Relaxed structures from a DFT study of interstitial H at the Σ7 (321)[-111] symmetric tilt grain boundary in CsCl-type RuAl

They can include metastable forms and reference structures, such as a clean host or a free molecule. Learned potentials proposed many of the starting structures, and made any amorphous part.

A periodic cell (Al90HRu90), relaxed in r2SCAN with the first 24 atoms held:
181
Lattice="8.6113 -6.4441 0 6.889 6.4441 0 0 0 24.3946" pbc="T T T"
Ru 3.424 -1.049 1.202
Ru 8.591 -1.049 1.202
Ru 13.757 -1.049 1.202
Al 6.037 -1.088 1.291
Al 11.203 -1.088 1.291
Al 7.759 5.356 1.291
Al 5.936 -0.895 22.916
Al 11.103 -0.895 22.916
Al 7.659 5.549 22.916
Ru 3.324 -0.909 22.984
Ru 8.491 -0.909 22.984
Ru 13.658 -0.909 22.984
Al 4.276 -3.051 24.081
Al 9.443 -3.051 24.081
Al 5.999 3.393 24.081
Ru 6.864 -3.088 24.207
Ru 12.03 -3.088 24.207
Ru 8.586 3.356 24.207
Al 7.646 -5.486 24.324
Al 4.201 0.958 24.324
Al 9.368 0.958 24.324
Ru 1.652 1.001 24.379
Ru 6.818 1.001 24.379
Ru 11.985 1.001 24.379
Ru 8.755 -5.135 2.074
Ru 5.311 1.31 2.075
Ru 10.476 1.31 2.075
Al 2.76 1.305 2.183
Al 7.926 1.306 2.182
Al 13.093 1.305 2.181
Ru 5.095 -2.884 2.703
Ru 10.262 -2.884 2.703
Ru 6.817 3.561 2.704
Al 7.683 -2.852 2.757
Al 4.239 3.593 2.757
Al 9.405 3.593 2.757
Al 4.33 -0.55 3.63
Al 14.664 -0.55 3.631
Ru 1.736 -0.549 3.619
Ru 6.903 -0.548 3.619
Al 9.497 -0.55 3.63
Ru 12.069 -0.549 3.62
Ru 6.955 -4.667 4.455
Al 9.546 -4.678 4.482
Ru 3.512 1.778 4.458
Al 6.102 1.767 4.483
Ru 8.678 1.778 4.457
Al 11.268 1.766 4.481
Ru 3.448 -2.386 5.175
Al 6.015 -2.394 5.157
Ru 8.615 -2.386 5.173
Al 11.182 -2.394 5.158
Al 7.737 4.05 5.158
Ru 5.171 4.057 5.174
Al 2.613 -0.084 6.006
Ru 5.198 -0.083 6.008
Al 7.78 -0.082 6.007
Ru 10.364 -0.083 6.008
Al 12.947 -0.083 6.007
Ru 6.921 6.36 6.008
Al 7.816 -4.217 6.844
Ru 10.39 -4.22 6.844
Ru 6.946 2.225 6.848
Ru 12.11 2.225 6.843
Al 4.376 2.228 6.854
Al 9.541 2.229 6.851
Al 4.313 -1.924 7.558
Ru 6.902 -1.935 7.565
Al 9.48 -1.923 7.558
Ru 12.07 -1.938 7.568
Al 6.034 4.52 7.559
Ru 8.625 4.507 7.568
Al 0.892 0.363 8.393
Ru 3.483 0.379 8.389
Al 6.057 0.365 8.394
Ru 8.65 0.381 8.392
Al 11.226 0.365 8.39
Ru 13.817 0.379 8.391
Al 6.147 -3.732 9.236
Al 11.309 -3.738 9.242
Al 7.87 2.708 9.247
Ru 8.707 -3.748 9.254
Ru 5.269 2.701 9.279
Ru 10.44 2.701 9.269
Al 2.53 -1.488 9.896
Al 7.698 -1.484 9.889
Al 12.865 -1.478 9.897
Ru 5.136 -1.5 9.972
Ru 10.306 -1.496 9.969
Ru 6.856 4.943 9.971
Al 7.834 -5.545 10.711
Al 4.392 0.892 10.706
Al 9.553 0.91 10.711
Ru 1.833 0.91 10.78
Ru 6.996 0.927 10.786
Ru 12.166 0.94 10.775
Al 9.453 -3.382 11.792
Al 6.047 3.08 11.903
Al 11.209 3.071 11.911
Ru 6.897 -3.348 12.018
Ru 3.437 3.112 11.985
Ru 8.624 3.099 12.024
Al 6.102 -0.941 12.126
Al 11.256 -0.895 12.109
Al 7.823 5.5 12.124
Ru 3.491 -0.978 12.17
Ru 8.635 -0.972 12.156
Ru 13.815 -0.97 12.174
H 11.094 -2.577 13.257
Ru 1.738 1.06 13.396
Ru 6.908 1.06 13.401
Ru 12.085 1.061 13.404
Al 7.749 -5.366 13.492
Al 4.294 1.083 13.49
Al 9.47 1.068 13.485
Ru 5.029 -1.319 14.277
Ru 10.235 -1.318 14.288
Ru 6.759 5.123 14.278
Al 2.414 -1.305 14.375
Al 7.599 -1.31 14.371
Al 12.784 -1.267 14.408
Ru 8.679 -3.571 14.919
Ru 5.235 2.884 14.907
Ru 10.403 2.88 14.903
Al 6.096 -3.586 14.966
Al 11.256 -3.62 15.045
Al 7.821 2.851 14.961
Al 0.839 0.545 15.835
Ru 3.432 0.541 15.825
Al 6.002 0.547 15.827
Ru 8.596 0.547 15.818
Al 11.172 0.555 15.836
Ru 13.771 0.565 15.836
Al 4.236 -1.768 16.684
Ru 6.826 -1.769 16.656
Al 9.404 -1.767 16.684
Ru 11.999 -1.771 16.667
Al 5.962 4.685 16.686
Ru 8.549 4.669 16.66
Ru 10.32 -4.06 17.402
Al 7.758 -4.038 17.372
Al 4.315 2.395 17.369
Ru 6.878 2.39 17.376
Al 9.48 2.395 17.36
Ru 12.048 2.391 17.382
Ru 8.579 -6.355 18.217
Al 2.553 0.084 18.214
Ru 5.134 0.088 18.213
Al 7.718 0.089 18.21
Ru 10.299 0.088 18.212
Al 12.885 0.09 18.217
Ru 3.384 -2.221 19.051
Al 5.956 -2.222 19.052
Ru 8.552 -2.217 19.052
Al 11.123 -2.221 19.057
Ru 5.107 4.225 19.053
Al 7.677 4.22 19.052
Ru 6.87 -4.5 19.776
Al 9.457 -4.513 19.776
Ru 3.427 1.942 19.776
Al 6.016 1.931 19.763
Ru 8.593 1.944 19.772
Al 11.182 1.93 19.766
Ru 1.677 -0.375 20.597
Al 4.268 -0.356 20.597
Ru 6.843 -0.372 20.596
Al 9.435 -0.354 20.597
Ru 12.01 -0.373 20.598
Al 14.601 -0.356 20.599
Ru 5.054 -2.688 21.471
Al 7.623 -2.701 21.451
Ru 10.221 -2.688 21.473
Al 4.179 3.743 21.452
Al 9.345 3.742 21.452
Ru 6.776 3.755 21.471
Al 2.626 1.494 22.099
Al 7.794 1.494 22.097
Al 12.96 1.495 22.099
Ru 8.634 -4.94 22.181
Ru 5.192 1.504 22.179
Ru 10.357 1.505 22.179

A periodic cell (Al90HRu90), relaxed in r2SCAN with the first 24 atoms held:
181
Lattice="8.6113 -6.4441 0 6.889 6.4441 0 0 0 24.3946" pbc="T T T"
Ru 3.424 -1.049 1.202
Ru 8.591 -1.049 1.202
Ru 13.757 -1.049 1.202
Al 6.037 -1.088 1.291
Al 11.203 -1.088 1.291
Al 7.759 5.356 1.291
Al 5.936 -0.895 22.916
Al 11.103 -0.895 22.916
Al 7.659 5.549 22.916
Ru 3.324 -0.909 22.984
Ru 8.491 -0.909 22.984
Ru 13.658 -0.909 22.984
Al 4.276 -3.051 24.081
Al 9.443 -3.051 24.081
Al 5.999 3.393 24.081
Ru 6.864 -3.088 24.207
Ru 12.03 -3.088 24.207
Ru 8.586 3.356 24.207
Al 7.646 -5.486 24.324
Al 4.201 0.958 24.324
Al 9.368 0.958 24.324
Ru 1.652 1.001 24.379
Ru 6.818 1.001 24.379
Ru 11.985 1.001 24.379
Ru 8.753 -5.117 2.07
Ru 5.31 1.328 2.072
Ru 10.475 1.329 2.072
Al 2.759 1.323 2.179
Al 7.926 1.325 2.18
Al 13.092 1.324 2.176
Ru 5.086 -2.865 2.71
Ru 10.253 -2.865 2.707
Ru 6.808 3.579 2.712
Al 7.675 -2.835 2.761
Al 4.231 3.609 2.763
Al 9.397 3.609 2.764
Ru 1.729 -0.525 3.619
Al 4.324 -0.524 3.631
Ru 6.895 -0.522 3.618
Al 9.492 -0.521 3.631
Ru 12.062 -0.523 3.617
Al 14.658 -0.523 3.633
Al 9.532 -4.652 4.475
Ru 6.942 -4.637 4.454
Ru 3.5 1.806 4.458
Al 6.092 1.795 4.486
Ru 8.666 1.807 4.462
Al 11.256 1.795 4.483
Ru 3.436 -2.355 5.176
Al 6.004 -2.362 5.159
Ru 8.605 -2.354 5.171
Al 11.172 -2.36 5.156
Ru 5.161 4.09 5.176
Al 7.728 4.082 5.164
Al 2.605 -0.049 6.011
Ru 5.187 -0.046 6.008
Al 7.769 -0.047 6.01
Ru 10.353 -0.044 6.011
Al 12.94 -0.041 6.005
Ru 6.912 6.396 6.011
Al 7.804 -4.179 6.84
Ru 10.375 -4.184 6.828
Ru 12.097 2.263 6.847
Al 4.369 2.268 6.856
Ru 6.935 2.264 6.853
Al 9.531 2.271 6.864
Al 4.298 -1.881 7.549
Al 9.466 -1.877 7.544
Ru 6.887 -1.9 7.566
Ru 12.061 -1.883 7.559
Al 6.023 4.564 7.553
Ru 8.611 4.553 7.577
Al 0.878 0.415 8.4
Ru 3.47 0.424 8.403
Al 6.039 0.407 8.392
Ru 8.633 0.43 8.4
Al 11.207 0.417 8.399
Ru 13.803 0.428 8.4
Al 6.129 -3.688 9.248
Al 11.35 -3.695 9.157
Ru 8.693 -3.671 9.255
Ru 5.285 2.76 9.295
Al 7.873 2.761 9.256
Ru 10.441 2.767 9.293
Al 2.48 -1.413 9.899
Al 7.641 -1.424 9.88
Al 12.814 -1.429 9.889
Ru 5.089 -1.446 9.97
Ru 10.263 -1.432 9.963
Ru 6.813 5.002 9.975
H 9.928 -3.718 10.46
Al 7.788 -5.462 10.719
Al 4.346 0.983 10.725
Al 9.524 0.986 10.717
Ru 1.785 1.042 10.822
Ru 6.955 0.99 10.793
Ru 12.126 0.988 10.8
Ru 6.909 -3.332 12.101
Ru 3.474 -0.932 12.129
Al 6.098 -0.925 12.113
Ru 8.652 -0.942 12.102
Al 11.261 -0.921 12.119
Ru 13.814 -0.944 12.127
Al 6.044 3.097 12.1
Ru 8.619 3.115 12.086
Al 11.215 3.105 12.081
Al 7.819 5.526 12.118
Ru 3.454 3.122 12.151
Al 9.486 -3.317 12.484
Ru 6.95 1.02 13.411
Ru 12.111 1.025 13.418
Al 7.79 -5.423 13.51
Ru 1.795 0.981 13.464
Al 4.351 1.025 13.51
Al 9.507 1.019 13.496
Ru 5.075 -1.383 14.267
Al 7.641 -1.37 14.347
Ru 10.251 -1.373 14.277
Ru 6.791 5.06 14.268
Al 2.464 -1.378 14.36
Al 12.795 -1.363 14.358
Ru 5.247 2.826 14.934
Ru 10.413 2.822 14.924
Al 6.104 -3.632 14.977
Ru 8.664 -3.631 14.978
Al 11.27 -3.633 14.978
Al 7.834 2.81 14.968
Al 0.848 0.487 15.841
Ru 3.447 0.501 15.837
Al 6.019 0.494 15.827
Ru 8.608 0.505 15.824
Al 11.185 0.498 15.834
Ru 13.773 0.503 15.831
Al 4.258 -1.801 16.676
Ru 6.846 -1.809 16.655
Al 9.424 -1.798 16.677
Ru 12.013 -1.812 16.661
Al 5.978 4.646 16.68
Ru 8.569 4.629 16.66
Al 7.759 -4.087 17.392
Ru 10.336 -4.092 17.386
Al 4.325 2.36 17.372
Ru 6.891 2.354 17.38
Al 9.491 2.358 17.369
Ru 12.055 2.353 17.384
Ru 8.59 -6.391 18.219
Al 2.563 0.054 18.216
Ru 5.147 0.056 18.216
Al 7.731 0.057 18.211
Ru 10.312 0.056 18.216
Al 12.896 0.056 18.215
Ru 3.398 -2.246 19.05
Al 5.969 -2.251 19.05
Ru 8.564 -2.243 19.052
Al 11.134 -2.25 19.054
Ru 5.119 4.198 19.053
Al 7.69 4.193 19.053
Ru 6.879 -4.526 19.781
Al 9.469 -4.535 19.769
Ru 3.439 1.918 19.776
Al 6.028 1.909 19.767
Ru 8.604 1.919 19.774
Al 11.192 1.908 19.768
Ru 1.684 -0.393 20.597
Al 4.275 -0.378 20.599
Ru 6.851 -0.394 20.594
Al 9.443 -0.376 20.599
Ru 12.017 -0.393 20.596
Al 14.609 -0.378 20.6
Ru 5.063 -2.702 21.474
Al 7.632 -2.713 21.453
Ru 10.229 -2.703 21.475
Al 4.187 3.731 21.454
Ru 6.785 3.741 21.475
Al 9.354 3.731 21.453
Al 2.629 1.482 22.097
Al 7.795 1.482 22.096
Al 12.961 1.483 22.1
Ru 8.639 -4.951 22.178
Ru 5.194 1.493 22.177
Ru 10.36 1.494 22.178

A periodic cell (Al90HRu90), relaxed in r2SCAN with the first 24 atoms held:
181
Lattice="8.6113 -6.4441 0 6.889 6.4441 0 0 0 24.3946" pbc="T T T"
Ru 3.424 -1.049 1.202
Ru 8.591 -1.049 1.202
Ru 13.757 -1.049 1.202
Al 6.037 -1.088 1.291
Al 11.203 -1.088 1.291
Al 7.759 5.356 1.291
Al 5.936 -0.895 22.916
Al 11.103 -0.895 22.916
Al 7.659 5.549 22.916
Ru 3.324 -0.909 22.984
Ru 8.491 -0.909 22.984
Ru 13.658 -0.909 22.984
Al 4.276 -3.051 24.081
Al 9.443 -3.051 24.081
Al 5.999 3.393 24.081
Ru 6.864 -3.088 24.207
Ru 12.03 -3.088 24.207
Ru 8.586 3.356 24.207
Al 7.646 -5.486 24.324
Al 4.201 0.958 24.324
Al 9.368 0.958 24.324
Ru 1.652 1.001 24.379
Ru 6.818 1.001 24.379
Ru 11.985 1.001 24.379
Ru 8.752 -5.108 2.07
Ru 5.308 1.336 2.071
Ru 10.474 1.338 2.07
Al 2.758 1.331 2.179
Al 7.925 1.332 2.179
Al 13.092 1.334 2.178
Ru 5.08 -2.856 2.713
Ru 10.246 -2.857 2.71
Ru 6.801 3.586 2.712
Al 7.669 -2.827 2.765
Al 4.224 3.616 2.762
Al 9.391 3.617 2.765
Ru 1.724 -0.513 3.617
Al 4.32 -0.511 3.634
Ru 6.89 -0.512 3.619
Al 9.485 -0.509 3.63
Ru 12.056 -0.511 3.614
Al 14.652 -0.51 3.63
Ru 6.938 -4.623 4.46
Al 9.53 -4.636 4.482
Ru 3.495 1.819 4.46
Al 6.085 1.805 4.489
Ru 8.659 1.82 4.463
Al 11.251 1.807 4.486
Ru 3.429 -2.342 5.176
Al 5.998 -2.346 5.163
Ru 8.596 -2.338 5.174
Al 11.161 -2.347 5.151
Ru 5.151 4.102 5.17
Al 7.718 4.096 5.159
Al 2.596 -0.03 6.008
Ru 5.179 -0.031 6.015
Al 7.76 -0.029 6.014
Ru 10.342 -0.03 6.007
Al 12.926 -0.029 6
Ru 6.903 6.417 6.005
Ru 10.374 -4.162 6.847
Al 7.81 -4.144 6.858
Al 4.361 2.285 6.866
Ru 6.926 2.282 6.856
Al 9.525 2.283 6.867
Ru 12.096 2.284 6.85
Al 4.286 -1.865 7.55
Al 9.448 -1.865 7.546
Al 6.007 4.586 7.531
Ru 6.876 -1.872 7.576
Ru 12.04 -1.876 7.551
Ru 8.604 4.567 7.562
Al 0.87 0.435 8.388
Ru 3.459 0.445 8.402
Al 6.03 0.434 8.406
Ru 8.618 0.447 8.411
Al 11.187 0.439 8.38
Ru 13.8 0.469 8.38
Al 11.306 -3.667 9.237
Al 6.146 -3.667 9.255
Ru 8.719 -3.663 9.309
Ru 5.271 2.797 9.295
Al 7.865 2.775 9.251
Ru 10.44 2.78 9.3
Al 12.781 -1.315 9.812
Al 2.461 -1.404 9.883
Al 7.623 -1.397 9.897
Ru 6.811 5.027 9.921
Ru 5.07 -1.436 9.968
Ru 10.235 -1.426 9.955
Al 7.774 -5.461 10.722
Al 4.334 0.981 10.715
Al 9.488 0.999 10.725
Ru 1.775 1.016 10.804
Ru 6.92 1.046 10.825
Ru 12.092 1.016 10.793
H 4.811 3.898 11.276
Ru 6.889 -3.332 12.104
Ru 13.778 -0.974 12.078
Ru 3.461 -0.948 12.114
Al 6.088 -0.924 12.109
Ru 8.642 -0.938 12.116
Al 11.244 -0.93 12.104
Ru 3.445 3.069 12.14
Ru 8.62 3.124 12.121
Al 7.782 5.53 12.099
Al 9.472 -3.345 12.169
Al 11.211 3.101 12.183
Al 6.11 3.112 12.496
Ru 1.799 0.997 13.422
Ru 12.136 0.994 13.412
Al 7.805 -5.462 13.492
Al 4.37 0.986 13.514
Ru 6.982 0.959 13.45
Al 9.537 1.007 13.502
Ru 5.09 -1.408 14.264
Ru 10.258 -1.406 14.264
Al 12.83 -1.386 14.348
Ru 6.836 5.047 14.277
Al 2.482 -1.384 14.355
Al 7.649 -1.405 14.353
Ru 8.691 -3.649 14.926
Ru 10.415 2.806 14.935
Al 6.117 -3.656 14.967
Al 11.277 -3.652 14.981
Ru 5.23 2.793 14.967
Al 7.835 2.791 14.983
Al 0.862 0.478 15.835
Ru 3.45 0.485 15.833
Al 6.026 0.469 15.837
Ru 8.623 0.482 15.831
Al 11.197 0.477 15.822
Ru 13.785 0.488 15.827
Al 4.268 -1.815 16.674
Ru 6.856 -1.831 16.657
Al 9.434 -1.821 16.67
Ru 12.024 -1.825 16.653
Al 5.992 4.63 16.671
Ru 8.582 4.615 16.662
Al 7.775 -4.101 17.371
Ru 10.341 -4.106 17.384
Al 4.324 2.343 17.389
Ru 6.899 2.336 17.386
Al 9.498 2.343 17.373
Ru 12.065 2.338 17.379
Ru 8.597 -6.402 18.217
Al 2.57 0.042 18.215
Ru 5.154 0.04 18.218
Al 7.738 0.04 18.213
Ru 10.321 0.042 18.213
Al 12.904 0.043 18.21
Ru 8.572 -2.258 19.048
Al 11.143 -2.262 19.049
Ru 3.405 -2.258 19.052
Al 5.975 -2.263 19.051
Ru 5.128 4.19 19.05
Al 7.698 4.182 19.053
Ru 6.888 -4.535 19.774
Al 9.476 -4.545 19.768
Ru 3.442 1.908 19.78
Al 6.031 1.899 19.769
Ru 8.611 1.908 19.776
Al 11.2 1.898 19.765
Ru 1.688 -0.402 20.596
Al 4.28 -0.386 20.599
Ru 6.855 -0.402 20.595
Al 9.446 -0.387 20.597
Ru 12.022 -0.402 20.593
Al 14.613 -0.385 20.599
Ru 5.068 -2.709 21.476
Al 7.636 -2.718 21.453
Ru 10.234 -2.707 21.475
Al 4.192 3.726 21.453
Ru 6.79 3.736 21.476
Al 9.358 3.725 21.454
Al 2.63 1.478 22.098
Al 7.798 1.477 22.096
Al 12.964 1.476 22.095
Ru 8.64 -4.955 22.177
Ru 5.196 1.489 22.177
Ru 10.363 1.488 22.176

A periodic cell (Al90HRu90), relaxed in r2SCAN with the first 24 atoms held:
181
Lattice="8.6113 -6.4441 0 6.889 6.4441 0 0 0 24.3946" pbc="T T T"
Ru 3.424 -1.049 1.202
Ru 8.591 -1.049 1.202
Ru 13.757 -1.049 1.202
Al 6.037 -1.088 1.291
Al 11.203 -1.088 1.291
Al 7.759 5.356 1.291
Al 5.936 -0.895 22.916
Al 11.103 -0.895 22.916
Al 7.659 5.549 22.916
Ru 3.324 -0.909 22.984
Ru 8.491 -0.909 22.984
Ru 13.658 -0.909 22.984
Al 4.276 -3.051 24.081
Al 9.443 -3.051 24.081
Al 5.999 3.393 24.081
Ru 6.864 -3.088 24.207
Ru 12.03 -3.088 24.207
Ru 8.586 3.356 24.207
Al 7.646 -5.486 24.324
Al 4.201 0.958 24.324
Al 9.368 0.958 24.324
Ru 1.652 1.001 24.379
Ru 6.818 1.001 24.379
Ru 11.985 1.001 24.379
Ru 8.752 -5.118 2.068
Ru 5.311 1.327 2.072
Ru 10.476 1.328 2.072
Al 2.76 1.322 2.179
Al 7.927 1.324 2.18
Al 13.093 1.323 2.179
Ru 5.087 -2.866 2.709
Ru 10.255 -2.865 2.706
Ru 6.809 3.577 2.711
Al 7.676 -2.836 2.759
Al 4.232 3.609 2.763
Al 9.399 3.608 2.763
Ru 1.731 -0.528 3.618
Al 4.325 -0.526 3.632
Ru 6.897 -0.524 3.618
Al 9.492 -0.523 3.631
Ru 12.064 -0.524 3.617
Al 14.659 -0.525 3.631
Al 9.533 -4.655 4.468
Ru 6.947 -4.637 4.457
Ru 3.503 1.804 4.457
Al 6.095 1.793 4.487
Ru 8.669 1.806 4.461
Al 11.261 1.794 4.483
Ru 3.439 -2.359 5.176
Al 6.005 -2.364 5.158
Ru 8.604 -2.356 5.17
Al 11.174 -2.362 5.154
Ru 5.163 4.088 5.177
Al 7.729 4.079 5.165
Al 2.608 -0.053 6.009
Ru 5.191 -0.049 6.01
Al 7.774 -0.046 6.011
Ru 10.359 -0.045 6.008
Al 12.944 -0.041 6.005
Ru 6.913 6.395 6.009
Ru 10.373 -4.189 6.815
Al 7.81 -4.177 6.859
Al 4.37 2.264 6.853
Ru 6.938 2.26 6.856
Al 9.533 2.265 6.865
Ru 12.103 2.262 6.85
Al 4.302 -1.885 7.549
Al 9.472 -1.881 7.534
Ru 6.891 -1.895 7.564
Ru 12.068 -1.882 7.558
Ru 8.617 4.548 7.575
Al 6.03 4.562 7.558
Al 0.883 0.411 8.391
Ru 3.477 0.416 8.402
Al 6.045 0.407 8.395
Ru 8.641 0.421 8.407
Al 11.213 0.413 8.398
Ru 13.809 0.427 8.402
Al 11.331 -3.707 9.117
Al 6.155 -3.691 9.243
Ru 8.733 -3.677 9.264
Ru 5.277 2.759 9.296
Al 7.872 2.761 9.255
Ru 10.449 2.761 9.291
Al 2.489 -1.423 9.9
Al 7.647 -1.436 9.884
Al 12.822 -1.426 9.885
Ru 5.097 -1.456 9.968
Ru 10.261 -1.451 9.952
Ru 6.827 5.01 9.977
Al 7.802 -5.454 10.724
Al 4.36 0.967 10.721
Al 9.53 0.986 10.72
Ru 1.777 1.032 10.796
Ru 6.962 0.99 10.792
Ru 12.14 0.992 10.798
H 10.753 -3.681 11.029
Ru 6.888 -3.335 12.113
Ru 3.479 -0.933 12.136
Al 6.095 -0.921 12.113
Ru 8.64 -0.932 12.1
Al 11.243 -0.895 12.117
Ru 13.799 -0.946 12.129
Al 6.045 3.104 12.054
Ru 8.614 3.118 12.082
Al 11.201 3.103 12.067
Al 7.813 5.529 12.123
Ru 3.427 3.142 12.153
Al 9.429 -3.31 12.471
Ru 6.939 1.031 13.41
Ru 12.103 1.034 13.422
Al 7.779 -5.431 13.515
Ru 1.785 0.988 13.454
Al 4.341 1.031 13.511
Al 9.499 1.021 13.497
Ru 5.066 -1.382 14.265
Al 7.635 -1.366 14.343
Ru 10.247 -1.376 14.275
Ru 6.786 5.059 14.273
Al 2.455 -1.371 14.361
Al 12.787 -1.35 14.362
Ru 5.243 2.835 14.927
Ru 10.408 2.827 14.924
Al 6.099 -3.628 14.98
Ru 8.656 -3.63 14.974
Al 11.263 -3.63 14.982
Al 7.832 2.812 14.971
Al 0.843 0.49 15.837
Ru 3.441 0.506 15.835
Al 6.013 0.497 15.825
Ru 8.602 0.507 15.822
Al 11.177 0.499 15.835
Ru 13.768 0.507 15.835
Al 4.254 -1.799 16.676
Ru 6.843 -1.805 16.653
Al 9.421 -1.796 16.675
Ru 12.01 -1.81 16.663
Al 5.975 4.649 16.682
Ru 8.566 4.633 16.661
Al 7.755 -4.083 17.392
Ru 10.332 -4.089 17.387
Al 4.322 2.363 17.37
Ru 6.887 2.355 17.379
Al 9.486 2.36 17.368
Ru 12.05 2.355 17.384
Ru 8.588 -6.388 18.219
Al 2.56 0.057 18.216
Ru 5.144 0.058 18.215
Al 7.727 0.059 18.21
Ru 10.308 0.058 18.215
Al 12.893 0.057 18.217
Ru 3.395 -2.245 19.05
Al 5.966 -2.25 19.049
Ru 8.562 -2.241 19.052
Al 11.132 -2.248 19.055
Ru 5.117 4.199 19.054
Al 7.687 4.194 19.053
Ru 6.877 -4.524 19.781
Al 9.467 -4.533 19.769
Ru 3.437 1.92 19.776
Al 6.026 1.91 19.767
Ru 8.602 1.921 19.774
Al 11.189 1.909 19.768
Ru 1.682 -0.392 20.596
Al 4.273 -0.377 20.599
Ru 6.849 -0.393 20.594
Al 9.441 -0.374 20.599
Ru 12.015 -0.392 20.597
Al 14.607 -0.376 20.6
Ru 5.061 -2.701 21.474
Al 7.63 -2.712 21.453
Ru 10.228 -2.701 21.475
Al 4.185 3.732 21.455
Ru 6.784 3.742 21.475
Al 9.352 3.732 21.453
Al 2.628 1.483 22.097
Al 7.794 1.482 22.096
Al 12.96 1.483 22.1
Ru 8.638 -4.95 22.178
Ru 5.193 1.494 22.177
Ru 10.359 1.495 22.178
